Relaxed structures: amorphous SiO2/HfO2 with an oxide layer of 75% B and 25% Sr

Each slab has the added oxide between SiO2 below and HfO2 above. Learned potentials melted, quenched and relaxed it. DFT then relaxed only its middle, for up to 12 steps.

A slab (B6Hf24O107Si24Sr2), relaxed in r2SCAN:
163
Lattice="10.5 0 0 0 10.5 0 0 0 29" pbc="T T F"
O 0.125 0.099 5.332
O 0.422 7.996 5.39
O 2.744 9.601 5.539
O 8.546 9.056 5.636
O 8.246 1.367 5.757
Si 1.164 9.407 5.798
O 7.656 3.997 5.941
O 8.871 6.288 5.899
Si 9.131 0.048 6.039
Si 9.46 7.758 6.12
O 4.395 0.877 6.489
O 6.388 6.367 6.476
O 4.925 8.612 6.554
Si 7.792 2.586 6.746
Si 7.702 5.45 6.675
Si 3.871 9.848 6.724
O 3.899 6.18 7.196
Si 5.206 7.167 7.237
O 3.931 3.467 7.3
O 6.352 2.299 7.4
O 1.158 9.436 7.41
Si 4.771 2.083 7.532
O 9.299 10.493 7.668
O 9.624 7.905 7.755
O 8.867 2.793 7.957
Si 3.706 4.853 8.132
Si 10.282 9.322 8.216
O 7.91 5.144 8.281
O 3.472 9.816 8.312
O 2.251 5.004 8.831
O 5.641 7.363 8.802
O 4.45 1.598 9.045
Si 8.786 3.986 9.068
O 4.854 4.902 9.277
O 10.338 4.305 9.374
Si 3.905 0.186 9.62
O 0.22 9.462 9.747
Si 1.162 4.945 10.031
Si 5.405 6.264 9.978
O 5.168 9.961 10.301
O 8.772 7.752 10.399
O 8.111 3.753 10.503
O 0.687 6.435 10.518
O 6.845 6.04 10.597
O 2.823 0.38 10.818
B 8.018 8.73 11.003
O 4.314 6.67 11.106
Si 10.194 9.74 11.241
O 8.588 9.962 11.207
Si 9.908 7.007 11.3
O 1.714 4.174 11.355
Si 7.714 5.022 11.439
O 6.814 8.482 11.527
O 0.399 0.556 11.789
Si 5.631 9.544 11.77
O 9.053 5.802 12.01
Si 1.976 0.568 12.211
O 10.456 8.334 12.168
O 6.666 4.482 12.498
O 6.088 0.369 12.59
Si 4.151 7.18 12.64
O 4.538 8.756 12.618
O 2.297 2.046 12.84
Si 1.566 3.553 12.867
O 10.46 3.363 13.099
O 2.661 7.081 13.221
O 2.099 9.908 13.302
B 5.464 1.02 13.585
O 5.458 2.395 13.643
O 5.182 6.37 13.59
Si 6.565 3.58 13.789
O 7.987 2.873 13.886
O 2.205 4.256 14.154
Si 9.541 2.795 14.29
Hf 1.649 8.273 14.416
O 4.711 0.412 14.554
O 9.916 1.293 14.673
B 5.325 5.8 14.816
O 5.894 4.52 14.94
O 0.084 7.144 15.184
Sr 3.528 2.611 15.265
O 4.603 8.767 15.494
B 5.228 9.958 15.486
O 9.687 3.783 15.627
O 4.886 6.344 15.962
O 9.374 9.268 15.981
O 1.627 9.675 15.952
O 2.724 7.455 16.068
O 7.962 6.83 16.187
Si 9.357 7.676 16.169
O 6.247 10.438 16.233
Hf 0.065 0.412 16.296
B 4.22 7.562 16.254
O 1.462 2.015 16.518
O 7.681 2.803 16.524
Sr 1.335 5.244 16.471
B 8.736 3.605 16.638
Hf 7.152 1.109 17.54
O 9.17 0.865 17.73
O 9.741 7.244 17.742
O 4.325 7.881 17.689
Hf 2.607 9.087 17.66
O 3.349 3.605 17.761
O 8.984 4.319 17.797
O 3.686 0.362 17.923
Hf 7.744 6.171 18.134
O 1.109 0.058 18.346
Hf 2.313 1.895 18.309
O 6.033 5.211 18.524
O 5.802 2.234 18.581
O 1.712 8.002 18.971
O 0.823 5.345 19.093
O 6.888 7.6 19.111
O 6.745 10.408 19.071
Hf 4.7 3.909 19.221
O 0.804 2.363 19.483
Hf 5.012 7.292 19.498
Hf 4.979 0.447 19.574
Hf 10.013 0.518 19.558
Hf 10.021 3.95 19.585
Hf 0.058 7.246 19.577
O 3.676 2.131 20.018
O 3.895 5.652 20.019
O 8.889 5.736 19.985
O 4.074 9.119 19.983
O 9.506 9.126 19.992
O 8.866 2.173 20.07
O 4.994 0.411 21.664
O 10.246 0.413 21.675
O 4.994 3.918 21.669
O 10.245 3.915 21.677
O 4.993 7.411 21.666
O 10.246 7.409 21.675
O 2.467 0.411 21.862
O 7.718 0.412 21.865
O 2.464 3.915 21.856
O 7.719 3.913 21.866
O 2.463 7.409 21.862
O 7.718 7.413 21.868
Hf 3.583 2.164 22.143
Hf 3.584 5.662 22.148
Hf 3.582 9.16 22.145
Hf 8.836 2.162 22.156
Hf 8.836 5.664 22.16
Hf 8.834 9.163 22.158
Hf 1.001 0.411 23.256
Hf 6.244 0.411 23.25
Hf 1.002 3.912 23.257
Hf 6.248 3.913 23.253
Hf 0.999 7.41 23.26
Hf 6.243 7.412 23.254
O 4.951 2.163 23.618
O 10.206 2.162 23.63
O 4.95 5.671 23.627
O 10.203 5.668 23.636
O 4.951 9.164 23.619
O 10.207 9.164 23.629
O 2.148 2.165 23.673
O 7.392 2.162 23.677
O 2.148 5.657 23.68
O 7.391 5.661 23.681
O 2.149 9.159 23.679
O 7.393 9.163 23.681

A slab (B6Hf24O107Si24Sr2), relaxed in r2SCAN:
163
Lattice="10.5 0 0 0 10.5 0 0 0 29" pbc="T T F"
O 7.008 1.477 5.444
O 7.602 4.289 5.478
O 7.91 9.407 5.53
O 3.692 1.853 5.645
O 3.615 4.779 5.745
O 8.846 6.849 5.703
O 2.352 7.379 5.82
O 5.194 10.15 5.849
O 0.074 8.82 6.053
O 2.514 9.981 6.147
Si 6.789 10.482 6.089
Si 7.038 2.917 6.214
Si 7.943 5.652 6.35
Si 9.007 8.393 6.256
Si 3.836 0.393 6.399
Si 3.943 3.288 6.399
Si 1.629 8.667 6.541
Si 2.973 6.073 6.568
O 6.534 6.389 6.662
O 5.534 3.272 6.755
O 1.665 5.462 7.319
O 8.116 2.613 7.38
O 2.869 3.189 7.629
O 4.109 6.675 7.574
O 8.678 5.124 7.714
O 6.96 10.434 7.71
O 0.127 3.354 7.933
O 8.649 8.45 7.854
O 3.984 0.674 8.004
Si 5.672 6.67 7.993
Si 1.584 4.051 8.097
Si 9.042 3.619 8.228
O 1.655 8.47 8.167
Si 7.398 9.168 8.63
O 6.181 8.06 8.689
O 5.913 5.393 8.961
Si 3.73 0.625 9.585
O 1.736 4.401 9.668
Si 1.879 8.791 9.72
O 8.758 3.497 9.795
O 2.369 10.313 9.858
O 7.888 9.569 10.096
O 3.463 2.041 10.254
O 3.053 7.863 10.312
O 5.033 0.019 10.359
Si 5.693 5.121 10.551
O 0.544 8.629 10.627
O 5.373 3.582 10.834
O 8.85 1.276 11.155
Si 9.207 2.839 11.199
Si 1.487 4.183 11.239
O 4.416 5.9 11.172
O 6.985 5.591 11.363
Si 4.09 2.847 11.509
O 0.279 3.112 11.46
Si 4.015 7.4 11.517
Si 8.242 10.33 11.461
O 5.4 8.261 11.572
Si 5.358 9.864 11.807
O 1.204 5.62 11.939
O 2.832 3.741 11.985
O 9.378 5.836 12.014
Si 0.31 8.889 12.226
B 0.101 6.29 12.331
O 6.835 10.396 12.325
O 8.301 3.491 12.366
O 9.354 9.595 12.372
Si 8.03 5.104 12.477
O 4.575 2.088 12.817
O 1.554 9.692 12.864
O 4.166 10.082 12.875
O 0.243 7.474 13.003
O 3.27 7.639 12.956
Si 2.964 9.196 13.538
O 7.608 5.418 13.973
Hf 4.092 2.099 14.761
Sr 7.416 0.899 15.04
O 2.245 1.288 15.04
O 5.977 2.959 15.103
O 3.265 4.054 15.103
O 2.989 9.103 15.108
Sr 3.293 6.65 15.535
O 5.04 0.509 15.574
Hf 7.126 4.391 15.583
O 8.68 9.21 15.667
B 8.983 7.988 15.802
O 8.647 3.021 15.871
O 9.499 6.814 15.879
O 5.317 8.107 16.013
B 1.712 0.576 16.065
O 5.654 5.766 16.075
O 0.443 0.06 16.152
B 3.183 3.948 16.44
B 6.047 7.038 16.427
O 3.805 2.794 16.936
Hf 4.317 9.678 16.916
O 2.53 0.44 17.235
O 7.182 7.221 17.174
O 2.572 4.833 17.256
O 8.026 0.952 17.527
O 3.095 8.155 17.532
O 7.795 4.672 17.611
Hf 9.703 10.131 17.674
Hf 9.054 2.875 17.819
Hf 9.358 6.252 17.936
B 4.594 2.644 18.069
O 9.079 8.264 18.162
O 10.343 4.353 18.328
O 4.947 1.383 18.413
O 10.484 1.539 18.398
O 5.877 9.57 18.362
O 0.688 6.657 18.589
O 5.117 3.728 18.671
O 0.656 9.668 18.96
Hf 1.825 0.937 19.128
Hf 1.735 4.781 19.096
Hf 2.037 8.111 19.142
Hf 7.083 8.11 19.064
Hf 6.79 0.884 19.163
Hf 6.546 4.917 19.277
O 5.713 6.623 19.316
O 7.829 2.75 19.512
O 2.496 2.871 19.536
O 2.888 6.297 19.738
O 8.264 6.263 19.657
O 3.049 9.899 19.719
O 8.069 9.92 19.718
O 1.674 1.11 21.311
O 6.924 1.093 21.311
O 1.675 4.604 21.305
O 6.924 4.593 21.305
O 1.674 8.112 21.308
O 6.924 8.096 21.309
O 4.204 1.101 21.504
O 9.454 1.103 21.507
O 4.203 4.601 21.501
O 9.453 4.6 21.507
O 4.203 8.104 21.503
O 9.451 8.105 21.508
Hf 8.339 2.85 21.792
Hf 3.088 2.851 21.79
Hf 8.341 6.35 21.792
Hf 3.091 6.352 21.786
Hf 3.087 9.853 21.794
Hf 8.337 9.852 21.795
Hf 0.424 1.105 22.898
Hf 5.673 1.096 22.895
Hf 0.429 4.603 22.893
Hf 5.676 4.596 22.891
Hf 0.426 8.106 22.895
Hf 5.674 8.096 22.894
O 4.527 2.849 23.318
O 6.968 2.844 23.264
O 1.722 2.859 23.267
O 9.778 2.855 23.323
O 4.531 6.349 23.315
O 6.973 6.34 23.264
O 1.725 6.356 23.259
O 9.784 6.355 23.318
O 4.526 9.849 23.322
O 6.968 9.841 23.269
O 1.719 9.857 23.268
O 9.777 9.858 23.324

A slab (B6Hf24O107Si24Sr2), relaxed in r2SCAN:
163
Lattice="10.5 0 0 0 10.5 0 0 0 29" pbc="T T F"
O 0.666 5.363 5.349
O 9.705 2.914 5.431
O 2.442 7.147 5.718
O 4.953 0.424 5.79
O 10.183 0.298 5.858
O 7.594 1.298 5.869
O 0.193 8.203 5.955
O 2.316 9.972 5.956
Si 9.18 1.547 6.207
Si 10.303 4.247 6.164
O 4.221 5.457 6.197
Si 0.956 6.766 6.172
O 5.508 2.968 6.325
O 4.506 8.368 6.417
Si 0.749 9.684 6.421
Si 6.073 1.426 6.471
O 6.653 5.391 6.462
Si 3.874 9.891 6.492
O 9.153 5.271 6.623
Si 3.725 6.947 6.654
Si 5.353 4.503 6.842
O 0.578 3.699 7.486
Si 7.882 5.614 7.468
O 9.308 1.839 7.806
O 0.909 6.389 7.771
O 6.154 0.969 8.037
O 7.91 7.113 8.118
O 0.769 9.697 8.054
O 3.804 10.355 8.056
O 3.369 6.848 8.251
O 5.13 4.514 8.463
Si 10.492 2.656 8.581
O 7.689 4.542 8.689
Si 4.909 0.551 9.006
O 1.204 1.643 8.959
Si 2.011 6.292 8.957
O 5.749 8.076 9.154
Si 0.766 0.116 9.395
Si 7.147 7.365 9.518
O 4.275 1.895 9.647
Si 6.349 4.574 9.569
O 2.337 4.923 9.728
O 10.001 3.429 9.949
O 1.351 7.308 10.066
O 9.87 0.16 10.249
O 6.589 6.004 10.273
O 5.304 10.197 10.309
Si 5.108 8.62 10.547
O 1.799 9.977 10.464
O 6.218 3.382 10.634
O 7.976 8.257 10.6
O 3.607 8.19 10.733
Si 2.065 8.467 10.932
Si 4.848 2.576 10.985
Si 2.582 4.637 11.305
O 3.823 3.681 11.528
Si 10.291 3.462 11.563
Si 9.554 0.621 11.798
O 5.809 7.957 11.847
O 1.248 4.033 11.912
O 5.059 1.48 12.134
O 10.441 1.96 12.072
O 8.028 0.974 12.151
O 2.826 5.932 12.236
Si 7.42 8.008 12.154
O 9.337 4.392 12.514
O 8.354 6.735 12.517
O 1.682 8.255 12.507
O 9.914 10.169 13.063
Si 1.938 6.801 13.245
Si 9.333 5.794 13.36
O 7.416 9.001 13.375
B 5.072 1.578 13.474
O 0.393 6.316 13.585
Hf 8.017 0.234 14.044
O 6.26 1.477 14.203
O 4.053 2.046 14.227
O 2.766 7.109 14.594
O 4.384 4.547 14.813
Sr 0.694 9.087 14.763
O 8.658 5.846 14.857
B 7.28 5.574 15.117
O 6.284 6.493 15.224
O 8.959 1.607 15.251
O 7.057 4.241 15.297
Hf 5.505 3.049 15.406
O 2.477 0.001 15.597
Sr 2.09 2.573 15.558
O 8.996 9.329 15.568
Hf 4.289 6.227 15.684
B 9.121 2.594 16.094
O 10.149 3.527 16.058
O 6.811 10.042 16.057
B 7.934 9.243 16.332
O 2.693 5.205 16.648
O 4.69 2.79 17.151
O 8.318 2.815 17.268
O 4.333 8.352 17.406
O 1.143 8.647 17.386
Hf 2.581 10.047 17.403
O 7.735 8.508 17.518
Hf 9.487 4.617 17.669
O 5.101 5.75 17.655
O 1.703 1.319 17.787
B 2.138 5.188 17.848
O 7.596 5.547 17.857
Hf 5.88 9.758 17.862
O 1.076 4.305 18.098
B 6.297 5.644 18.32
O 4.222 0.347 18.36
O 9.89 6.435 18.452
O 6.595 0.851 18.814
O 2.461 6.156 18.823
Hf 4.689 2.23 19.046
Hf 4.34 7.243 19.133
Hf 8.103 7.371 19.115
Hf 0.91 7.703 19.066
O 9.847 1.17 19.238
Hf 8.117 2.039 19.177
Hf 0.941 2.451 19.154
O 9.574 3.695 19.488
O 6.115 8.649 19.546
O 2.881 3.095 19.628
O 6.302 3.329 19.605
O 6.241 6.206 19.572
O 2.762 8.616 19.607
O 9.672 8.602 19.664
O 1.002 7.49 21.244
O 7.995 7.49 21.248
O 0.993 2.239 21.263
O 4.496 2.237 21.258
O 7.994 2.241 21.257
O 4.496 7.488 21.255
O 1.001 4.765 21.447
O 4.498 4.764 21.448
O 7.999 4.768 21.446
O 0.999 10.02 21.441
O 7.997 10.018 21.448
O 4.5 10.016 21.454
Hf 2.749 3.649 21.741
Hf 6.249 3.651 21.737
Hf 9.747 3.653 21.742
Hf 2.748 8.902 21.733
Hf 6.249 8.902 21.739
Hf 9.748 8.905 21.727
Hf 0.998 0.984 22.843
Hf 4.499 0.988 22.843
Hf 7.998 0.989 22.841
Hf 1.001 6.242 22.831
Hf 4.5 6.235 22.838
Hf 8 6.24 22.833
O 2.748 2.281 23.217
O 6.246 2.282 23.212
O 9.742 2.285 23.219
O 2.743 7.534 23.208
O 6.252 7.531 23.211
O 9.75 7.536 23.198
O 2.751 5.091 23.263
O 6.249 5.089 23.261
O 9.75 5.096 23.261
O 2.745 10.339 23.262
O 6.251 10.339 23.269
O 9.751 10.341 23.259

A slab (B6Hf24O107Si24Sr2), relaxed in r2SCAN:
163
Lattice="10.5 0 0 0 10.5 0 0 0 29" pbc="T T F"
O 9.567 7.525 5.19
O 6.724 8.22 5.169
O 1.742 6.793 5.646
O 4.538 7.1 5.69
Si 8.147 7.855 5.958
Si 5.357 8.448 6.107
Si 0.199 6.823 6.168
O 7.968 3.675 6.339
O 10.166 5.298 6.418
Si 3.17 6.574 6.418
O 4.016 9.436 6.449
O 6.979 1.038 6.631
O 5.403 3.307 6.619
O 3.407 5.007 6.67
O 8.493 9.266 6.74
O 7.877 6.436 6.803
Si 6.842 2.643 6.966
Si 8.683 5.002 7.024
O 6.141 8.973 7.464
Si 7.304 10.127 7.452
Si 4.506 4.257 7.585
O 0.11 7.643 7.57
O 3.148 7.397 7.823
Si 3.329 9.028 7.897
O 1.824 9.548 8.147
O 5.345 5.358 8.499
O 6.963 2.756 8.576
O 3.683 3.305 8.596
O 8.854 4.557 8.597
Si 0.592 8.653 8.734
O 7.638 0.006 8.978
O 9.391 1.949 9.224
O 4.172 9.455 9.213
O 10.077 9.801 9.217
Si 8.323 3.215 9.32
O 1.108 3.465 9.487
Si 9.039 0.405 9.654
Si 2.686 3.877 9.752
O 3.069 5.438 9.799
Si 4.677 5.819 9.98
O 1.081 7.771 10.021
O 4.922 7.378 10.332
Si 4.835 8.962 10.587
O 8.022 3.522 10.854
Si 0.965 2.791 10.984
O 6.282 9.522 11.02
O 0.717 1.191 11.125
O 8.699 0.105 11.204
O 2.567 3.178 11.298
O 5.073 5.141 11.38
Si 1.27 7.626 11.646
O 8.303 7.958 11.739
O 3.83 9.5 11.742
Si 7.679 9.455 11.813
O 10.428 3.538 11.976
Si 8.81 3.741 12.242
O 2.647 6.989 12.197
O 0.941 9.167 12.155
O 0.062 6.735 12.265
Si 0.812 0.224 12.444
O 8.528 5.262 12.726
Si 9.025 6.849 12.755
Hf 4.439 6.272 12.998
O 2.238 0.682 13.108
O 8.338 2.478 13.177
Si 3.502 10.125 13.178
O 5.867 7.548 13.297
O 7.64 10.16 13.31
O 10.166 0.577 13.527
O 4.68 0.627 13.709
Si 8.6 0.957 13.742
O 4.552 4.708 14.226
O 8.789 7.486 14.209
O 3.094 9.02 14.258
Sr 3.01 2.926 14.376
Hf 6.973 7.89 15.003
O 3.861 6.958 15.101
Si 5.053 0.398 15.3
O 8.307 1.041 15.324
B 3.36 8.198 15.349
O 5.57 9.429 15.534
O 6.654 6.099 15.592
O 6.014 1.614 15.758
O 3.534 0.877 15.906
B 7.369 1.882 15.892
Hf 4.935 5.464 16.217
O 3.17 4.384 16.501
O 7.739 2.953 16.581
O 2.97 8.591 16.592
O 0.904 3.855 16.763
O 7.673 8.386 16.876
B 2.945 0.533 17.108
B 1.991 4.627 17.078
O 1.645 0.582 17.505
Sr 0.027 8.986 17.537
O 4.834 6.827 17.738
B 7.299 9.286 17.811
O 5.726 4.505 17.999
O 3.809 0.212 18.146
O 1.747 5.524 18.158
O 8.379 10.106 18.202
O 8.976 4.98 18.315
O 5.998 9.5 18.309
Hf 7.453 3.561 18.437
Hf 3.957 8.501 18.391
Hf 0.203 3.82 18.643
O 9.344 2.448 19.021
O 1.979 8.642 19.012
O 6.851 1.849 19.296
O 1.839 2.701 19.408
O 10.272 7.417 19.501
Hf 2.13 0.424 19.63
Hf 5.399 5.848 19.588
O 6.964 7.072 19.625
Hf 5.461 0.508 19.781
Hf 8.746 0.695 19.814
B 3.122 3.041 19.89
Hf 8.718 6.24 19.874
Hf 1.677 6.668 19.857
O 3.716 7.034 19.924
O 3.842 1.893 20.074
O 0.154 10.447 20.06
O 3.589 4.302 20.195
O 7.158 4.604 20.274
O 0.233 4.955 20.316
O 3.797 9.798 20.335
O 7.153 10.081 20.446
O 1.91 0.65 21.936
O 5.422 0.651 21.933
O 8.915 0.657 21.933
O 1.918 5.899 21.928
O 5.413 5.902 21.93
O 8.914 5.905 21.927
O 1.916 3.37 22.124
O 5.415 3.372 22.12
O 8.915 3.377 22.128
O 1.913 8.622 22.125
O 5.414 8.624 22.13
O 8.914 8.627 22.124
Hf 0.166 4.489 22.411
Hf 3.665 4.488 22.411
Hf 7.164 4.491 22.41
Hf 0.164 9.742 22.417
Hf 3.664 9.736 22.416
Hf 7.164 9.743 22.418
Hf 1.914 1.903 23.519
Hf 5.415 1.905 23.515
Hf 8.914 1.904 23.519
Hf 1.913 7.15 23.514
Hf 5.413 7.151 23.517
Hf 8.913 7.155 23.512
O 0.162 0.609 23.894
O 3.666 0.608 23.885
O 7.168 0.61 23.893
O 3.665 3.05 23.941
O 0.165 3.052 23.942
O 7.162 3.053 23.94
O 0.166 5.858 23.882
O 3.664 5.856 23.886
O 7.163 5.859 23.885
O 0.162 8.3 23.941
O 3.661 8.298 23.944
O 7.164 8.3 23.943

A slab (B6Hf24O107Si24Sr2), relaxed in r2SCAN:
163
Lattice="10.5 0 0 0 10.5 0 0 0 29" pbc="T T F"
O 8.241 4.316 5.355
O 5.349 4.508 5.488
O 0.232 5.026 5.475
O 10.277 2.437 5.877
O 2.716 5.594 5.888
O 0.695 7.567 5.945
Si 9.689 3.949 6.061
O 0.072 10.287 6.123
Si 6.854 4.629 6.17
O 8.18 1.117 6.317
Si 1.188 6.043 6.292
O 2.595 9.152 6.304
Si 3.985 4.705 6.414
O 5.634 1.477 6.537
Si 0.996 9.025 6.612
Si 9.772 1.103 6.675
O 3.477 3.138 6.652
O 6.851 6.189 6.68
O 5.046 8.304 7.117
Si 7.044 1.832 7.232
Si 4.295 1.884 7.349
O 6.988 3.467 7.322
Si 3.743 9.258 7.453
Si 5.669 6.847 7.619
O 3.729 0.395 7.667
O 9.613 4.097 7.688
O 4.532 5.652 7.664
O 0.929 5.877 7.903
O 0.747 9.041 8.222
O 9.845 1.242 8.327
O 7.288 1.22 8.728
O 4.702 2.615 8.734
Si 10.188 5.199 8.726
O 3.22 8.6 8.846
O 8.946 6.193 9.011
O 6.398 7.083 9.044
Si 8.704 1.135 9.475
Si 1.714 8.662 9.53
Si 7.634 6.45 9.911
O 0.217 4.444 10.044
O 1.713 7.178 10.23
O 8.727 10.22 10.245
Si 4.683 3.035 10.259
O 8.73 2.472 10.406
O 7.423 4.919 10.482
O 4.536 4.602 10.709
O 6.129 2.583 10.785
O 3.457 2.189 10.856
O 1.305 9.586 10.858
Si 7.502 3.37 10.998
O 7.909 7.664 10.96
Si 8.254 9.195 11.418
Si 0.572 4.184 11.598
Si 2.162 6.738 11.729
O 4.452 0.265 11.755
B 3.617 1.336 11.903
O 1.093 2.704 11.992
O 1.73 5.226 11.977
Si 4.626 5.239 12.215
O 3.737 6.647 12.167
O 6.999 9.877 12.198
O 9.586 9.023 12.329
Si 0.702 9.194 12.382
O 9.823 4.627 12.52
O 7.652 3.26 12.596
O 6.132 5.787 12.617
O 1.439 7.771 12.752
Si 5.651 0.048 12.861
O 2.994 1.674 13.103
B 1.885 2.558 13.154
O 4.237 4.241 13.386
Si 8.698 4.032 13.49
O 5.859 1.465 13.6
O 0.952 10.225 13.603
B 6.774 5.979 13.791
O 4.995 9.474 13.91
O 7.964 5.372 14.126
O 1.664 3.234 14.275
O 9.056 3.308 14.849
O 6.274 6.797 14.762
Hf 4.584 2.593 14.854
B 0.524 10.275 14.971
B 5.399 9.098 15.147
Sr 3.595 6.382 15.193
O 0.246 1.008 15.516
O 6.795 9.163 15.463
O 0.295 9.133 15.693
O 3.176 1.643 15.926
O 8.726 7.202 15.874
Si 7.16 7.623 15.915
Sr 8.029 1.231 16.035
O 4.779 4.362 16.021
O 4.567 8.49 16.002
O 5.677 1.77 16.221
Hf 1.324 2.571 16.242
Hf 9.106 4.919 16.26
O 0.441 4.503 16.384
Hf 9.909 8.363 17.322
O 8.162 3.656 17.42
O 6.602 7.223 17.363
O 2.929 3.374 17.644
O 8.677 9.887 17.614
Hf 4.189 1.357 17.749
O 3.64 6.524 17.712
O 3.307 10.112 17.74
Hf 4.551 4.626 18.01
O 0.633 2.259 18.126
O 9.33 6.224 18.053
Hf 4.563 8.728 18.149
O 5.825 10.484 18.207
O 0.984 7.829 18.282
O 5.493 2.861 18.598
B 9.842 5.407 19.068
Hf 7.289 3.304 19.23
O 6.198 5.171 19.161
O 0.63 5.117 19.304
Hf 2.242 6.698 19.262
Hf 7.314 6.839 19.314
Hf 7.462 10.061 19.261
Hf 1.899 3.117 19.358
O 8.086 1.472 19.646
O 6.117 8.387 19.573
O 3.274 1.695 19.657
O 3.269 4.858 19.743
O 8.698 8.337 19.677
O 8.76 4.915 19.805
O 3.417 8.211 19.763
O 2.116 3.185 21.421
O 7.366 3.179 21.421
O 2.115 6.68 21.421
O 7.365 6.683 21.421
O 2.114 10.179 21.42
O 7.364 10.181 21.422
O 4.644 3.18 21.619
O 9.896 3.18 21.617
O 4.644 6.682 21.616
O 9.894 6.676 21.618
O 4.645 10.181 21.618
O 9.892 10.179 21.617
Hf 3.532 1.43 21.902
Hf 8.781 1.43 21.904
Hf 3.53 4.931 21.904
Hf 8.781 4.928 21.904
Hf 3.53 8.432 21.903
Hf 8.78 8.428 21.903
Hf 0.868 3.18 23.007
Hf 6.118 3.18 23.008
Hf 0.868 6.677 23.007
Hf 6.116 6.681 23.006
Hf 0.867 10.178 23.005
Hf 6.119 10.18 23.008
O 2.164 1.432 23.372
O 4.972 1.43 23.433
O 7.415 1.433 23.379
O 10.223 1.43 23.43
O 2.164 4.933 23.379
O 4.971 4.932 23.431
O 7.412 4.931 23.376
O 10.221 4.928 23.434
O 2.165 8.43 23.378
O 4.973 8.433 23.43
O 7.416 8.431 23.379
O 10.223 8.428 23.428

A slab (B6Hf24O107Si24Sr2), relaxed in r2SCAN:
163
Lattice="10.5 0 0 0 10.5 0 0 0 29" pbc="T T F"
O 6.974 1.133 5.285
O 1.548 0.157 5.51
O 4.211 0.313 5.466
O 9.504 0.503 5.475
O 8.792 3.213 5.475
Si 8.408 1.641 5.874
O 10.424 8.464 6.003
Si 5.689 0.572 6.136
O 9.564 5.928 6.123
Si 2.854 0.858 6.182
Si 0.152 10.073 6.169
O 3.076 2.492 6.257
Si 8.686 4.574 6.42
O 7.142 5.053 6.402
O 6.045 9.573 6.63
Si 9.586 7.378 6.9
O 4.683 4.481 7.019
O 8.088 7.968 7
O 5.433 1.809 7.173
Si 4.251 2.934 7.318
O 8.391 1.663 7.509
Si 5.97 5.375 7.466
O 5.741 6.997 7.545
Si 6.633 8.383 7.543
O 2.651 0.529 7.792
O 0.504 2.255 7.847
O 0.215 10.229 7.804
O 9.149 4.119 7.914
Si 9.465 2.589 8.311
Si 1.196 0.878 8.426
O 10.138 7.206 8.434
O 3.826 2.789 8.858
O 6.43 4.784 8.902
O 6.766 9.087 8.985
O 2.206 7.091 9.45
Si 0.579 7.217 9.745
O 1.666 1.277 9.914
O 9.395 2.251 9.882
Si 2.731 2.534 10.073
O 4.713 6.184 10.293
Si 6.434 9.86 10.347
O 5.012 0.137 10.371
O 7.55 0.503 10.412
O 1.862 3.862 10.391
Si 6.124 5.342 10.389
O 0.327 8.609 10.545
Si 3.308 6.915 10.639
O 0.263 5.93 10.697
Si 8.724 1.365 11.066
O 7.193 6.354 11.078
O 5.959 3.998 11.272
O 3.548 8.367 11.283
O 3.548 2.14 11.395
Si 1.344 4.974 11.459
O 6.435 8.815 11.594
O 9.736 0.266 11.702
Si 4.51 0.895 11.728
O 2.673 5.919 11.779
Si 10.116 9.19 11.889
O 8.121 2.468 12.101
Si 7.358 7.591 12.179
O 8.859 8.206 12.187
Si 6.588 2.962 12.413
O 5.764 1.564 12.472
B 3.757 8.93 12.512
O 3.824 10.277 12.67
O 0.861 4.449 12.879
O 0.659 9.085 13.123
Sr 4.706 5.525 13.526
O 6.9 7.041 13.618
O 3.86 8.106 13.602
O 6.388 3.792 13.732
O 1.63 2.006 13.942
Hf 1.164 3.78 14.716
Si 0.608 9.46 14.702
B 4.502 8.428 14.816
O 5.709 8.969 14.892
O 9.742 10.318 14.954
B 1.632 1.279 15.087
O 1.837 10.422 15.144
O 2.866 4.682 15.19
O 9.794 4.207 15.398
O 0.649 8.127 15.577
Sr 7.383 3.56 15.78
Hf 6.857 7.473 15.751
B 9.595 5.476 15.923
O 5.612 5.671 15.905
O 8.37 6.052 15.928
O 3.917 7.831 15.908
O 1.337 2.024 16.221
Si 8.834 10.348 16.303
O 7.925 1.189 16.441
O 4.881 2.838 16.447
O 8.053 8.942 16.421
O 0.216 6.046 16.476
Hf 4.16 4.594 16.718
B 0.242 7.435 16.695
B 4.327 8.066 17.236
O 5.682 8.075 17.564
O 9.765 0.11 17.661
O 10.371 7.972 17.847
O 2.846 3.27 18.009
O 3.266 8.22 18.045
O 6.709 3.016 18.145
Hf 4.774 1.874 18.245
Hf 1.283 1.686 18.312
O 9.942 2.762 18.265
O 3.215 0.633 18.483
Hf 8.192 1.51 18.522
O 6.128 0.45 18.611
O 4.634 5.107 18.758
O 8.229 5.26 19.209
O 1.128 5.314 19.385
Hf 9.978 9.148 19.41
O 1.013 0.076 19.47
Hf 6.559 9.148 19.5
Hf 6.554 4.314 19.602
Hf 9.923 4.29 19.606
Hf 2.799 9.342 19.582
Hf 2.809 4.382 19.665
O 8.311 10.469 19.731
O 4.747 2.849 20.037
O 8.183 8.036 19.991
O 1.346 2.832 20.058
O 8.181 2.877 20.141
O 1.241 8.173 20.115
O 4.74 8.549 20.131
O 2.974 4.074 21.7
O 6.486 4.072 21.702
O 9.982 4.074 21.703
O 2.978 9.321 21.695
O 6.486 9.321 21.696
O 9.981 9.322 21.695
O 2.977 1.545 21.894
O 6.482 1.544 21.892
O 9.979 1.545 21.897
O 2.98 6.793 21.895
O 6.479 6.792 21.891
O 9.978 6.793 21.895
Hf 1.228 2.66 22.186
Hf 4.729 2.658 22.179
Hf 8.231 2.662 22.184
Hf 1.228 7.908 22.177
Hf 4.73 7.908 22.18
Hf 8.229 7.91 22.177
Hf 2.978 0.069 23.281
Hf 6.481 0.073 23.281
Hf 9.979 0.07 23.283
Hf 2.978 5.322 23.286
Hf 6.479 5.324 23.285
Hf 9.978 5.323 23.288
O 4.73 9.276 23.65
O 1.228 1.216 23.712
O 4.73 1.217 23.704
O 8.229 1.219 23.711
O 1.231 4.026 23.662
O 4.726 4.027 23.65
O 8.234 4.027 23.661
O 1.228 6.469 23.709
O 4.73 6.47 23.712
O 8.225 6.471 23.709
O 1.231 9.273 23.651
O 8.232 9.276 23.653
